Relaxed structures from a DFT study of CH on P's site in free-standing monolayer phosphorene

They can include metastable forms and reference structures, such as a clean host or a free molecule. Learned potentials proposed many of the starting structures, and made any amorphous part.

A slab (CHP143), relaxed in HSE06:
145
Lattice="19.7035 0 0 0 27.4992 0 0 0 18" pbc="T T F"
P 1.621 2.711 7.682
P 18.082 2.711 7.679
P 0 4.206 7.702
P 3.289 27.073 7.73
P 16.415 27.075 7.732
P 4.914 2.687 7.794
P 8.205 2.681 7.819
P 11.499 2.681 7.82
P 14.79 2.687 7.794
P 9.852 4.147 7.819
P 3.277 4.157 7.782
P 6.564 4.152 7.806
P 13.14 4.151 7.806
P 16.427 4.157 7.783
P 1.646 7.292 7.784
P 4.924 7.278 7.803
P 8.21 7.271 7.816
P 11.494 7.271 7.816
P 14.78 7.278 7.803
P 18.058 7.292 7.784
P 6.57 8.741 7.816
P 9.852 8.74 7.818
P 13.134 8.742 7.816
P 0 8.758 7.797
P 3.29 8.757 7.802
P 16.413 8.757 7.802
P 1.643 11.872 7.814
P 4.928 11.87 7.819
P 8.21 11.868 7.822
P 11.493 11.868 7.822
P 14.776 11.87 7.82
P 18.061 11.872 7.815
P 0 13.34 7.818
P 3.286 13.339 7.82
P 6.57 13.338 7.824
P 9.852 13.337 7.825
P 13.134 13.338 7.824
P 16.418 13.339 7.821
P 1.643 16.458 7.823
P 4.927 16.459 7.825
P 8.21 16.461 7.827
P 11.494 16.461 7.828
P 14.777 16.459 7.825
P 18.061 16.458 7.823
P 0 17.927 7.822
P 3.285 17.928 7.823
P 6.568 17.93 7.826
P 9.852 17.93 7.829
P 13.136 17.93 7.826
P 16.419 17.928 7.823
P 1.641 21.046 7.815
P 8.21 21.048 7.825
P 11.494 21.048 7.825
P 18.062 21.046 7.815
P 4.922 21.054 7.821
P 14.782 21.054 7.822
P 0 22.515 7.804
P 3.277 22.521 7.812
P 6.569 22.518 7.82
P 9.852 22.518 7.823
P 13.135 22.518 7.821
P 16.426 22.521 7.812
P 4.932 25.603 7.78
P 8.21 25.634 7.82
P 11.494 25.634 7.82
P 14.772 25.604 7.78
P 1.595 25.671 7.794
P 18.109 25.673 7.796
P 6.558 27.092 7.804
P 9.852 27.103 7.826
P 13.145 27.093 7.804
P 0.001 27.195 7.832
C 0.001 0.645 9.449
P 1.487 1.792 9.717
P 18.219 1.793 9.715
P 3.211 0.391 9.789
P 16.494 0.393 9.791
P -0.001 4.972 9.808
P 6.525 0.407 9.887
P 9.852 0.41 9.907
P 13.179 0.407 9.886
P 4.86 1.873 9.869
P 8.187 1.872 9.9
P 11.517 1.872 9.9
P 14.844 1.873 9.87
P 3.266 4.97 9.863
P 6.559 4.975 9.882
P 9.852 4.974 9.894
P 13.145 4.975 9.882
P 16.437 4.97 9.864
P 1.632 6.446 9.851
P 4.912 6.438 9.875
P 8.205 6.442 9.891
P 11.498 6.442 9.89
P 14.792 6.438 9.875
P 18.071 6.447 9.851
P 0 9.569 9.88
P 3.283 9.569 9.883
P 6.566 9.566 9.892
P 9.852 9.566 9.894
P 13.137 9.567 9.892
P 16.42 9.569 9.884
P 1.641 11.039 9.887
P 4.926 11.038 9.893
P 8.209 11.035 9.896
P 11.494 11.035 9.896
P 14.778 11.038 9.893
P 18.062 11.039 9.887
P 0 14.162 9.896
P 3.284 14.162 9.898
P 6.568 14.163 9.9
P 9.852 14.163 9.901
P 13.136 14.163 9.901
P 16.42 14.162 9.898
P 1.642 15.631 9.898
P 4.926 15.632 9.9
P 8.21 15.632 9.902
P 11.494 15.632 9.902
P 14.778 15.632 9.9
P 18.062 15.631 9.898
P 0 18.756 9.896
P 3.283 18.756 9.898
P 6.565 18.759 9.901
P 9.852 18.756 9.904
P 13.139 18.759 9.901
P 16.421 18.756 9.898
P 1.641 20.226 9.893
P 4.922 20.228 9.898
P 8.209 20.226 9.902
P 11.494 20.226 9.902
P 14.781 20.228 9.898
P 18.063 20.226 9.893
P 6.561 23.347 9.894
P 9.852 23.345 9.898
P 13.143 23.348 9.894
P 0 23.354 9.874
P 3.271 23.361 9.883
P 16.433 23.362 9.884
P 1.63 24.833 9.867
P 4.92 24.82 9.87
P 8.207 24.813 9.897
P 11.496 24.814 9.897
P 14.784 24.821 9.87
P 18.074 24.834 9.869
H -0.001 27.481 10.321

A slab (CHP143, charge -1, net moment 1 μB), relaxed in r2SCAN+rVV10:
145
Lattice="19.7268 0 0 0 27.5215 0 0 0 18" pbc="T T F"
P 1.793 2.878 7.532
P 4.987 2.819 7.746
P 8.262 2.75 7.838
P 19.691 4.114 7.791
P 6.652 4.254 7.825
P 3.397 4.364 7.752
P 3.455 27.006 7.805
P 18.105 2.538 7.86
P 11.523 2.711 7.902
P 16.487 4.047 7.946
P 9.91 4.208 7.877
P 13.173 4.174 7.909
P 1.657 7.312 7.917
P 4.964 7.345 7.931
P 8.249 7.347 7.927
P 11.528 7.325 7.944
P 18.098 7.281 7.949
P 5.036 25.509 7.932
P 6.623 27.035 7.888
P 14.776 2.66 7.983
P 14.825 7.285 7.96
P 0.001 8.765 7.973
P 3.299 8.789 7.964
P 6.602 8.815 7.971
P 9.895 8.81 7.971
P 13.191 8.768 7.988
P 16.462 8.755 7.992
P 1.646 11.897 8.043
P 4.935 11.898 8.041
P 8.227 11.903 8.044
P 11.516 11.9 8.045
P 18.085 11.895 8.049
P 8.252 25.575 8.03
P 1.624 25.812 8.022
P 9.875 27.048 7.997
P 14.801 11.896 8.051
P 0 13.363 8.073
P 3.289 13.365 8.069
P 6.578 13.367 8.069
P 9.871 13.369 8.071
P 13.159 13.366 8.075
P 16.443 13.364 8.077
P 1.63 16.485 8.113
P 4.915 16.481 8.11
P 8.201 16.475 8.112
P 11.494 16.471 8.113
P 14.786 16.48 8.118
P 18.073 16.485 8.118
P 6.559 17.947 8.123
P 9.848 17.938 8.13
P 13.136 17.941 8.129
P 3.273 17.953 8.121
P 16.428 17.951 8.135
P 19.714 17.955 8.131
P 8.195 21.023 8.135
P 11.475 21.016 8.148
P 1.595 21.116 8.137
P 4.888 21.078 8.126
P 14.769 21.052 8.149
P 6.566 22.504 8.117
P 9.838 22.489 8.131
P 3.252 22.565 8.111
P 14.716 25.494 8.148
P 11.491 25.573 8.111
P 13.132 27.017 8.084
P 0.553 0.231 8.183
P 18.064 21.087 8.161
P 13.105 22.494 8.163
P 16.407 22.538 8.189
P 19.677 22.592 8.17
P 16.254 27.041 8.157
P 18.08 25.915 8.554
P 1.642 1.725 9.445
C 18.963 27.363 9.391
P 3.392 0.474 9.805
P 4.965 1.989 9.846
P 6.564 0.49 9.932
P 18.147 1.477 9.904
P 8.208 1.936 9.941
P 0.045 4.882 9.904
P 3.33 4.977 9.902
P 9.828 0.462 10.044
P 11.462 1.923 10.021
P 16.479 4.913 10.023
P 6.613 5.009 9.955
P 9.885 5.006 9.992
P 13.158 4.986 10.01
P 1.65 6.398 9.969
P 14.842 6.404 10.035
P 18.136 6.365 10.009
P 4.963 6.467 10.005
P 8.248 6.479 10.007
P 11.53 6.469 10.027
P 13.09 0.462 10.141
P 14.688 1.982 10.12
P 0.011 9.549 10.083
P 3.296 9.556 10.08
P 6.594 9.573 10.091
P 9.879 9.572 10.093
P 13.169 9.558 10.1
P 16.453 9.551 10.098
P 1.65 11.022 10.117
P 4.938 11.029 10.119
P 8.236 11.044 10.128
P 11.528 11.033 10.127
P 14.812 11.025 10.129
P 18.096 11.019 10.122
P 4.947 24.879 10.089
P 1.618 24.96 10.141
P 16.233 0.445 10.175
P 3.283 14.159 10.176
P 6.568 14.159 10.179
P 9.859 14.159 10.183
P 13.149 14.159 10.184
P 16.437 14.161 10.183
P 19.724 14.161 10.178
P 1.64 15.63 10.195
P 4.924 15.63 10.196
P 8.211 15.627 10.202
P 11.503 15.627 10.204
P 14.791 15.629 10.204
P 18.08 15.63 10.2
P 9.834 18.733 10.24
P 13.131 18.741 10.235
P 3.26 18.781 10.216
P 6.538 18.766 10.224
P 16.426 18.76 10.236
P 19.717 18.777 10.226
P 4.902 20.249 10.221
P 8.198 20.215 10.238
P 11.477 20.202 10.249
P 14.77 20.215 10.242
P 18.066 20.236 10.242
P 1.624 20.257 10.221
P 9.813 23.335 10.226
P 6.549 23.369 10.198
P 3.253 23.469 10.174
P 8.198 24.83 10.166
P 11.458 24.797 10.232
P 13.076 23.3 10.27
P 16.358 23.26 10.315
P 0.01 23.428 10.254
P 14.728 24.755 10.276
H 19.393 26.985 10.325
P 17.966 24.748 10.468

A slab (CHP143, charge -1, net moment 1 μB), relaxed in r2SCAN+rVV10:
145
Lattice="19.7268 0 0 0 27.5215 0 0 0 18" pbc="T T F"
P 0.168 27.046 7.489
P 1.82 2.835 7.602
P 3.366 26.965 7.577
P 1.715 25.496 7.668
P 5.028 25.525 7.698
P 6.615 27.055 7.739
P 4.992 2.778 7.779
P 3.407 4.305 7.825
P 1.656 21.032 7.844
P 4.958 21.009 7.847
P 0.016 22.51 7.808
P 3.317 22.48 7.816
P 6.612 22.469 7.814
P 9.887 22.491 7.836
P 16.466 22.548 7.849
P 8.273 25.611 7.794
P 11.528 25.646 7.845
P 18.096 25.761 7.76
P 8.255 2.754 7.932
P 19.7 3.991 7.897
P 6.631 4.229 7.943
P 4.939 16.449 7.933
P 8.232 16.449 7.936
P 1.649 16.451 7.934
P 11.521 16.452 7.942
P 14.803 16.452 7.945
P 18.087 16.453 7.94
P 0.005 17.92 7.912
P 3.296 17.918 7.908
P 6.587 17.915 7.911
P 9.877 17.918 7.916
P 13.164 17.923 7.922
P 16.445 17.922 7.921
P 8.256 21.003 7.852
P 11.549 21.047 7.872
P 14.828 21.074 7.883
P 18.088 21.057 7.859
P 13.181 22.534 7.864
P 14.823 25.74 7.876
P 9.881 27.11 7.851
P 13.131 27.154 7.945
P 16.444 27.254 7.863
P 1.617 7.255 7.987
P 4.929 7.303 8.009
P 8.206 7.308 8.045
P 3.258 8.739 8.005
P 19.678 8.698 8.032
P 6.565 8.776 8.029
P 1.635 11.861 7.992
P 4.923 11.866 7.994
P 8.211 11.875 8.003
P 11.495 11.873 8.007
P 14.788 11.86 8.018
P 18.074 11.857 8.009
P 3.278 13.332 7.976
P 6.565 13.338 7.98
P 9.854 13.345 7.982
P 13.148 13.332 7.991
P 16.433 13.328 7.991
P 19.717 13.327 7.982
P 18.719 1.985 8.101
P 11.522 2.771 8.089
P 9.881 4.223 8.068
P 18.034 7.219 8.104
P 11.476 7.302 8.094
P 14.762 7.277 8.14
P 16.422 8.724 8.079
P 9.844 8.777 8.054
P 13.124 8.761 8.061
P 13.129 4.265 8.192
P 14.693 2.74 8.254
P 16.448 3.98 8.623
C 0.175 0.746 8.92
P 1.635 1.718 9.521
P 3.286 0.283 9.646
H 19.423 0.317 9.807
P 6.524 0.35 9.846
P 4.872 1.799 9.813
P 1.69 24.844 9.811
P 4.973 24.801 9.835
P 18.156 24.925 9.849
P 17.545 2.461 9.858
P 6.602 23.324 9.899
P 9.881 23.327 9.929
P 0.026 23.404 9.869
P 3.32 23.35 9.892
P 16.509 23.446 9.92
P 8.239 24.795 9.902
P 11.511 24.805 9.938
P 14.828 24.871 9.946
P 9.789 0.349 9.98
P 16.42 0.539 9.996
P 8.155 1.817 9.976
P 3.298 4.927 9.982
P 19.722 4.85 10.04
P 1.616 6.35 10.044
P 1.644 15.656 10.039
P 4.929 15.657 10.042
P 8.218 15.66 10.049
P 18.086 15.655 10.045
P 0.012 18.787 9.988
P 3.298 18.781 9.988
P 6.593 18.768 9.997
P 9.887 18.774 10.003
P 13.174 18.787 10.004
P 16.457 18.789 9.999
P 4.951 20.24 9.964
P 8.239 20.236 9.972
P 11.527 20.249 9.982
P 1.657 20.254 9.955
P 14.817 20.259 9.983
P 18.099 20.26 9.964
P 13.191 23.379 9.952
P 13.012 0.267 10.103
P 11.429 1.801 10.135
P 6.556 4.978 10.076
P 4.905 6.435 10.09
P 8.169 6.475 10.145
P 3.266 9.572 10.098
P 6.56 9.604 10.123
P 9.84 9.623 10.145
P 13.125 9.622 10.145
P 16.429 9.598 10.149
P 19.717 9.569 10.11
P 1.627 11.043 10.089
P 4.902 11.053 10.097
P 8.195 11.087 10.117
P 11.486 11.092 10.12
P 14.785 11.072 10.128
P 18.085 11.052 10.111
P 0.001 14.186 10.062
P 3.286 14.186 10.06
P 6.573 14.191 10.068
P 9.862 14.193 10.072
P 13.151 14.189 10.076
P 16.441 14.188 10.071
P 11.509 15.659 10.053
P 14.797 15.657 10.052
P 9.82 5.019 10.179
P 18.139 6.418 10.2
P 11.431 6.524 10.216
P 14.609 1.747 10.253
P 13.104 5.095 10.29
P 14.697 6.64 10.287
P 16.321 5.171 10.511

A slab (CHP143, charge -1, net moment 1 μB), relaxed in r2SCAN+rVV10:
145
Lattice="19.7268 0 0 0 27.5215 0 0 0 18" pbc="T T F"
P 1.624 2.711 7.684
P 18.103 2.711 7.683
P 0.001 4.205 7.702
P 3.295 27.096 7.727
P 16.432 27.097 7.728
P 4.922 2.689 7.791
P 8.216 2.684 7.812
P 11.512 2.684 7.812
P 14.806 2.689 7.791
P 3.282 4.157 7.778
P 6.573 4.153 7.8
P 9.864 4.15 7.811
P 13.155 4.153 7.801
P 16.446 4.157 7.779
P 1.649 7.296 7.776
P 4.931 7.281 7.792
P 8.221 7.274 7.804
P 11.507 7.274 7.804
P 14.797 7.281 7.793
P 18.079 7.296 7.776
P 6.579 8.745 7.8
P 9.864 8.743 7.802
P 13.149 8.745 7.801
P 0.001 8.761 7.784
P 3.296 8.76 7.789
P 16.432 8.76 7.789
P 1.646 11.88 7.794
P 4.935 11.878 7.797
P 8.221 11.875 7.799
P 11.507 11.875 7.799
P 14.793 11.878 7.798
P 18.082 11.88 7.795
P 0 13.348 7.796
P 3.291 13.347 7.797
P 6.579 13.346 7.798
P 9.864 13.345 7.8
P 13.149 13.346 7.799
P 16.437 13.347 7.798
P 1.646 16.472 7.799
P 4.934 16.473 7.799
P 8.221 16.475 7.801
P 11.507 16.475 7.801
P 14.794 16.473 7.8
P 18.082 16.472 7.8
P 0.001 17.94 7.801
P 3.29 17.941 7.801
P 6.577 17.944 7.801
P 9.864 17.945 7.803
P 13.151 17.944 7.802
P 16.438 17.941 7.802
P 1.645 21.064 7.798
P 4.929 21.074 7.804
P 8.221 21.066 7.805
P 11.507 21.066 7.806
P 14.799 21.074 7.805
P 18.083 21.064 7.799
P 0 22.532 7.793
P 3.282 22.54 7.799
P 6.578 22.536 7.805
P 9.864 22.536 7.806
P 13.15 22.536 7.805
P 16.446 22.54 7.8
P 4.94 25.625 7.77
P 14.788 25.625 7.771
P 1.599 25.694 7.787
P 8.221 25.655 7.808
P 11.507 25.654 7.809
P 18.129 25.695 7.787
P 6.568 27.113 7.795
P 9.864 27.124 7.816
P 13.16 27.113 7.795
P 0.001 27.218 7.822
C 0.001 0.641 9.456
P 1.493 1.789 9.734
P 18.236 1.79 9.733
P 3.219 0.389 9.802
P 16.51 0.39 9.803
P 0.001 4.979 9.822
P 6.536 0.405 9.898
P 9.864 0.409 9.918
P 13.192 0.405 9.899
P 4.869 1.872 9.885
P 8.199 1.871 9.912
P 11.529 1.871 9.912
P 14.859 1.872 9.885
P 3.272 4.975 9.876
P 6.568 4.98 9.895
P 9.864 4.98 9.906
P 13.16 4.98 9.895
P 16.456 4.976 9.877
P 4.92 6.444 9.885
P 8.216 6.448 9.901
P 11.512 6.448 9.901
P 14.808 6.444 9.886
P 1.637 6.452 9.862
P 18.091 6.452 9.863
P 0.001 9.58 9.882
P 3.289 9.58 9.886
P 6.576 9.577 9.895
P 9.864 9.576 9.897
P 13.152 9.577 9.895
P 16.439 9.58 9.886
P 1.645 11.049 9.887
P 4.934 11.048 9.892
P 8.22 11.045 9.895
P 11.508 11.045 9.895
P 14.794 11.048 9.893
P 18.083 11.049 9.887
P 0.001 14.174 9.891
P 3.29 14.174 9.892
P 6.578 14.174 9.894
P 9.864 14.175 9.896
P 13.15 14.174 9.895
P 16.438 14.174 9.893
P 1.645 15.642 9.892
P 4.934 15.643 9.894
P 8.22 15.644 9.896
P 11.507 15.644 9.896
P 14.794 15.643 9.895
P 18.083 15.642 9.893
P 0.001 18.769 9.894
P 3.289 18.769 9.896
P 6.574 18.772 9.897
P 9.864 18.769 9.901
P 13.154 18.772 9.898
P 16.439 18.769 9.896
P 1.645 20.238 9.893
P 4.93 20.241 9.898
P 8.22 20.239 9.901
P 11.508 20.239 9.902
P 14.798 20.241 9.899
P 18.083 20.238 9.893
P 0.001 23.371 9.881
P 3.277 23.38 9.89
P 6.57 23.364 9.9
P 9.864 23.36 9.904
P 13.158 23.364 9.901
P 16.452 23.38 9.891
P 4.928 24.837 9.878
P 8.218 24.829 9.905
P 11.509 24.829 9.905
P 14.8 24.837 9.879
P 1.632 24.851 9.876
P 18.096 24.851 9.876
H 0 27.482 10.317

A slab (CHP143, charge -2), relaxed in r2SCAN+rVV10:
145
Lattice="19.7268 0 0 0 27.5215 0 0 0 18" pbc="T T F"
P 0.171 27.048 7.48
P 1.827 2.842 7.606
P 3.371 26.965 7.568
P 1.719 25.497 7.654
P 5.033 25.526 7.684
P 18.096 25.764 7.748
P 6.618 27.055 7.726
P 4.998 2.787 7.779
P 3.414 4.313 7.83
P 1.66 21.029 7.835
P 4.962 21.006 7.839
P 8.257 20.998 7.844
P 18.088 21.054 7.849
P 0.018 22.505 7.797
P 3.321 22.477 7.805
P 6.615 22.464 7.801
P 9.885 22.486 7.822
P 13.177 22.53 7.85
P 16.464 22.544 7.837
P 8.274 25.611 7.781
P 11.525 25.647 7.829
P 9.88 27.109 7.836
P 8.257 2.76 7.932
P 19.705 3.993 7.908
P 1.652 16.447 7.943
P 4.944 16.444 7.944
P 8.233 16.443 7.947
P 18.087 16.449 7.948
P 0.007 17.913 7.915
P 3.3 17.912 7.912
P 6.59 17.91 7.915
P 9.876 17.912 7.919
P 13.16 17.918 7.923
P 16.443 17.916 7.922
P 11.547 21.043 7.862
P 14.824 21.072 7.872
P 14.818 25.741 7.86
P 13.126 27.155 7.931
P 16.441 27.253 7.854
P 6.636 4.236 7.951
P 1.621 7.259 8.007
P 4.935 7.307 8.029
P 3.264 8.741 8.027
P 1.639 11.86 8.016
P 4.928 11.864 8.019
P 8.213 11.873 8.029
P 11.492 11.872 8.032
P 14.785 11.859 8.042
P 18.074 11.857 8.033
P 3.283 13.329 7.998
P 6.569 13.336 8.004
P 9.854 13.343 8.005
P 13.144 13.33 8.012
P 16.431 13.325 8.01
P 19.719 13.324 8.001
P 11.519 16.447 7.952
P 14.8 16.448 7.953
P 18.723 1.988 8.103
P 11.519 2.777 8.087
P 9.881 4.229 8.074
P 18.034 7.223 8.124
P 8.209 7.312 8.064
P 11.473 7.306 8.113
P 16.419 8.725 8.102
P 19.68 8.7 8.053
P 6.569 8.78 8.053
P 9.845 8.782 8.079
P 13.12 8.764 8.083
P 14.686 2.746 8.249
P 13.123 4.272 8.196
P 14.758 7.281 8.163
P 16.442 3.982 8.624
C 0.179 0.745 8.915
P 1.641 1.712 9.521
P 3.293 0.279 9.644
P 6.526 0.347 9.845
H 19.427 0.313 9.801
P 4.876 1.796 9.817
P 1.693 24.843 9.799
P 4.977 24.799 9.829
P 18.156 24.923 9.837
P 17.539 2.457 9.856
P 6.605 23.323 9.895
P 9.88 23.326 9.925
P 0.028 23.404 9.859
P 3.324 23.351 9.886
P 13.187 23.378 9.945
P 16.506 23.446 9.909
P 8.24 24.794 9.9
P 11.509 24.804 9.933
P 14.824 24.869 9.934
P 9.788 0.344 9.98
P 16.414 0.537 9.991
P 8.157 1.812 9.982
P 3.302 4.924 9.996
P 0.013 18.791 9.99
P 3.302 18.785 9.994
P 6.595 18.772 10.007
P 9.887 18.778 10.013
P 13.172 18.791 10.01
P 16.455 18.793 10.001
P 4.954 20.243 9.966
P 8.24 20.24 9.978
P 1.659 20.256 9.953
P 11.525 20.252 9.985
P 14.814 20.262 9.981
P 18.098 20.261 9.959
P 13.008 0.261 10.099
P 11.426 1.795 10.14
P -0.002 4.849 10.055
P 6.56 4.975 10.098
P 1.622 6.347 10.064
P 4.909 6.43 10.115
P 3.27 9.572 10.128
P 19.718 9.57 10.135
P 1.63 11.042 10.118
P 4.906 11.053 10.131
P 18.085 11.052 10.138
P 0.002 14.191 10.083
P 3.289 14.191 10.085
P 6.576 14.195 10.098
P 9.863 14.198 10.103
P 13.15 14.194 10.101
P 16.439 14.193 10.091
P 1.646 15.659 10.056
P 4.932 15.661 10.065
P 8.22 15.665 10.075
P 11.509 15.663 10.076
P 14.796 15.66 10.069
P 18.086 15.658 10.059
P 14.602 1.743 10.248
P 9.82 5.015 10.201
P 18.138 6.414 10.219
P 8.171 6.471 10.174
P 11.429 6.519 10.243
P 6.564 9.604 10.159
P 9.84 9.623 10.184
P 13.123 9.622 10.177
P 16.428 9.599 10.176
P 8.196 11.088 10.155
P 11.485 11.092 10.156
P 14.783 11.072 10.158
P 13.101 5.09 10.309
P 14.693 6.635 10.312
P 16.318 5.165 10.52

A slab (CHP143, charge -2), relaxed in r2SCAN+rVV10:
145
Lattice="19.7268 0 0 0 27.5215 0 0 0 18" pbc="T T F"
P 1.796 2.878 7.531
P 4.991 2.82 7.738
P 3.402 4.364 7.743
P 18.102 2.544 7.847
P 8.263 2.751 7.828
P 19.692 4.115 7.781
P 6.655 4.255 7.815
P 3.462 27.001 7.808
P 11.519 2.713 7.887
P 16.481 4.049 7.931
P 9.908 4.21 7.865
P 13.168 4.175 7.894
P 1.658 7.318 7.911
P 4.967 7.349 7.924
P 11.525 7.331 7.932
P 14.82 7.29 7.948
P 18.096 7.288 7.94
P 8.25 7.352 7.915
P 5.041 25.504 7.939
P 6.626 27.03 7.889
P 14.77 2.663 7.967
P 0.001 8.769 7.966
P 3.302 8.793 7.958
P 6.604 8.819 7.963
P 9.894 8.816 7.962
P 13.186 8.772 7.978
P 16.458 8.76 7.983
P 1.647 11.903 8.047
P 4.938 11.904 8.043
P 8.228 11.909 8.044
P 11.514 11.906 8.044
P 8.254 25.572 8.034
P 1.631 25.811 8.032
P 9.874 27.045 7.995
P 14.798 11.902 8.051
P 18.083 11.902 8.051
P 0 13.368 8.08
P 3.291 13.37 8.075
P 6.58 13.372 8.074
P 9.87 13.375 8.073
P 13.156 13.372 8.078
P 16.44 13.369 8.082
P 1.632 16.49 8.127
P 4.918 16.485 8.123
P 8.202 16.479 8.123
P 11.492 16.474 8.123
P 14.783 16.484 8.129
P 18.072 16.489 8.131
P 6.561 17.95 8.137
P 9.847 17.941 8.141
P 13.132 17.944 8.142
P 3.275 17.955 8.138
P 19.714 17.957 8.148
P 8.196 21.023 8.149
P 4.892 21.078 8.141
P 6.569 22.504 8.13
P 9.838 22.488 8.14
P 3.256 22.564 8.127
P 14.707 25.489 8.147
P 11.487 25.57 8.111
P 13.127 27.013 8.077
P 16.244 27.036 8.15
P 0.557 0.228 8.182
P 16.426 17.954 8.15
P 11.473 21.016 8.16
P 1.598 21.116 8.153
P 14.765 21.053 8.161
P 18.062 21.089 8.176
P 13.101 22.493 8.172
P 16.404 22.537 8.203
P 19.678 22.591 8.185
P 18.073 25.915 8.548
P 1.644 1.723 9.445
C 18.958 27.364 9.38
P 3.399 0.479 9.808
P 4.971 1.994 9.847
P 6.567 0.494 9.94
P 18.14 1.478 9.892
P 8.21 1.94 9.944
P 0.044 4.885 9.895
P 3.333 4.981 9.896
P 9.828 0.466 10.05
P 11.46 1.927 10.019
P 16.475 4.915 10.012
P 6.616 5.012 9.954
P 9.884 5.008 9.991
P 13.154 4.988 10.004
P 1.651 6.398 9.964
P 14.838 6.405 10.029
P 18.133 6.366 10.002
P 4.966 6.469 10.004
P 8.25 6.481 10.006
P 11.528 6.471 10.024
P 13.087 0.468 10.142
P 14.683 1.988 10.112
P 0.011 9.55 10.081
P 3.298 9.556 10.081
P 6.596 9.572 10.094
P 9.879 9.572 10.097
P 13.166 9.558 10.101
P 16.45 9.552 10.097
P 1.651 11.021 10.122
P 4.941 11.028 10.126
P 8.237 11.044 10.136
P 11.526 11.032 10.133
P 14.808 11.024 10.133
P 18.093 11.018 10.126
P 4.95 24.881 10.107
P 16.226 0.45 10.167
P 3.285 14.159 10.19
P 6.57 14.158 10.195
P 9.858 14.158 10.199
P 13.146 14.159 10.199
P 16.434 14.161 10.195
P 19.723 14.161 10.19
P 1.641 15.629 10.212
P 4.927 15.629 10.215
P 8.213 15.626 10.222
P 11.501 15.627 10.223
P 14.788 15.629 10.22
P 18.078 15.629 10.216
P 3.263 18.783 10.238
P 6.541 18.768 10.248
P 19.717 18.779 10.247
P 4.905 20.249 10.245
P 1.625 20.257 10.242
P 9.813 23.338 10.246
P 6.553 23.372 10.22
P 3.257 23.472 10.194
P 8.2 24.833 10.185
P 11.456 24.8 10.247
P 1.621 24.961 10.156
P 9.834 18.733 10.263
P 13.129 18.744 10.257
P 16.423 18.762 10.257
P 8.2 20.216 10.263
P 11.475 20.203 10.273
P 14.767 20.217 10.262
P 18.065 20.237 10.262
P 13.072 23.305 10.288
P 16.354 23.268 10.33
P 0.009 23.434 10.268
P 14.723 24.76 10.286
H 19.383 26.987 10.318
P 17.964 24.756 10.469

A slab (CHP143, charge -2), relaxed in r2SCAN+rVV10:
145
Lattice="19.7268 0 0 0 27.5215 0 0 0 18" pbc="T T F"
P 1.624 2.718 7.688
P 18.103 2.719 7.687
P 0.001 4.212 7.708
P 3.297 27.099 7.726
P 16.431 27.099 7.727
P 4.923 2.696 7.791
P 8.216 2.691 7.809
P 11.511 2.691 7.81
P 14.805 2.696 7.791
P 3.283 4.162 7.782
P 6.573 4.16 7.803
P 9.864 4.156 7.812
P 13.154 4.16 7.803
P 16.445 4.163 7.782
P 1.649 7.304 7.791
P 4.932 7.29 7.805
P 8.221 7.282 7.814
P 11.507 7.282 7.814
P 14.796 7.29 7.805
P 18.079 7.304 7.791
P 9.864 8.75 7.816
P 0 8.769 7.802
P 3.296 8.767 7.806
P 6.58 8.752 7.815
P 13.148 8.752 7.815
P 16.432 8.767 7.806
P 1.646 11.886 7.819
P 4.936 11.884 7.82
P 8.222 11.881 7.82
P 11.506 11.881 7.82
P 14.792 11.884 7.82
P 18.082 11.886 7.819
P 9.864 13.35 7.821
P 0 13.353 7.822
P 3.292 13.352 7.822
P 6.58 13.351 7.821
P 13.148 13.351 7.821
P 16.436 13.352 7.822
P 1.646 16.475 7.822
P 4.935 16.476 7.821
P 8.221 16.478 7.82
P 11.507 16.478 7.821
P 14.793 16.476 7.821
P 18.082 16.475 7.823
P 0 17.941 7.821
P 3.29 17.943 7.821
P 6.577 17.945 7.818
P 9.864 17.947 7.819
P 13.151 17.945 7.819
P 16.438 17.943 7.821
P 1.646 21.065 7.809
P 4.93 21.075 7.813
P 8.221 21.067 7.813
P 11.506 21.068 7.813
P 14.798 21.075 7.814
P 18.082 21.065 7.809
P 0 22.532 7.801
P 3.282 22.54 7.806
P 6.579 22.537 7.809
P 9.864 22.537 7.809
P 13.149 22.537 7.81
P 16.445 22.541 7.806
P 4.941 25.628 7.769
P 14.786 25.628 7.769
P 1.599 25.699 7.787
P 8.222 25.658 7.805
P 11.506 25.658 7.805
P 18.128 25.699 7.787
P 6.569 27.116 7.79
P 9.864 27.127 7.811
P 13.158 27.116 7.791
P 0.001 27.222 7.819
C 0 0.644 9.457
P 1.493 1.79 9.74
P 18.235 1.791 9.739
P 3.221 0.393 9.807
P 16.507 0.393 9.808
P 0 4.982 9.836
P 6.537 0.409 9.902
P 9.864 0.413 9.921
P 13.19 0.409 9.902
P 4.871 1.875 9.89
P 8.199 1.874 9.917
P 11.528 1.874 9.917
P 14.857 1.875 9.89
P 3.274 4.978 9.888
P 6.57 4.982 9.907
P 9.864 4.982 9.917
P 13.158 4.982 9.907
P 16.454 4.978 9.888
P 4.921 6.445 9.902
P 8.217 6.449 9.916
P 11.511 6.449 9.916
P 14.806 6.445 9.902
P 1.638 6.453 9.88
P 18.09 6.453 9.88
P 0.001 9.583 9.908
P 3.29 9.583 9.912
P 6.577 9.579 9.919
P 9.864 9.579 9.921
P 13.151 9.579 9.919
P 16.437 9.583 9.912
P 8.221 11.047 9.922
P 11.507 11.047 9.923
P 1.645 11.05 9.916
P 4.935 11.05 9.92
P 14.792 11.05 9.921
P 18.082 11.05 9.917
P 0.001 14.18 9.923
P 3.291 14.18 9.924
P 6.579 14.18 9.925
P 9.864 14.181 9.926
P 13.149 14.18 9.925
P 16.437 14.18 9.924
P 1.646 15.647 9.923
P 4.935 15.648 9.924
P 8.221 15.649 9.925
P 11.507 15.649 9.925
P 14.793 15.648 9.924
P 18.082 15.647 9.923
P 0.001 18.777 9.918
P 3.29 18.776 9.92
P 6.575 18.78 9.92
P 9.864 18.776 9.924
P 13.152 18.78 9.921
P 16.438 18.776 9.92
P 1.646 20.244 9.911
P 4.931 20.248 9.917
P 8.221 20.245 9.92
P 11.507 20.246 9.92
P 14.797 20.248 9.917
P 18.082 20.244 9.912
P 0 23.377 9.891
P 3.278 23.386 9.901
P 6.572 23.37 9.91
P 9.864 23.367 9.913
P 13.156 23.37 9.911
P 16.45 23.387 9.901
P 4.93 24.843 9.885
P 8.219 24.835 9.912
P 11.509 24.835 9.912
P 14.798 24.843 9.886
P 1.632 24.856 9.882
P 18.096 24.857 9.882
H 0 27.478 10.313
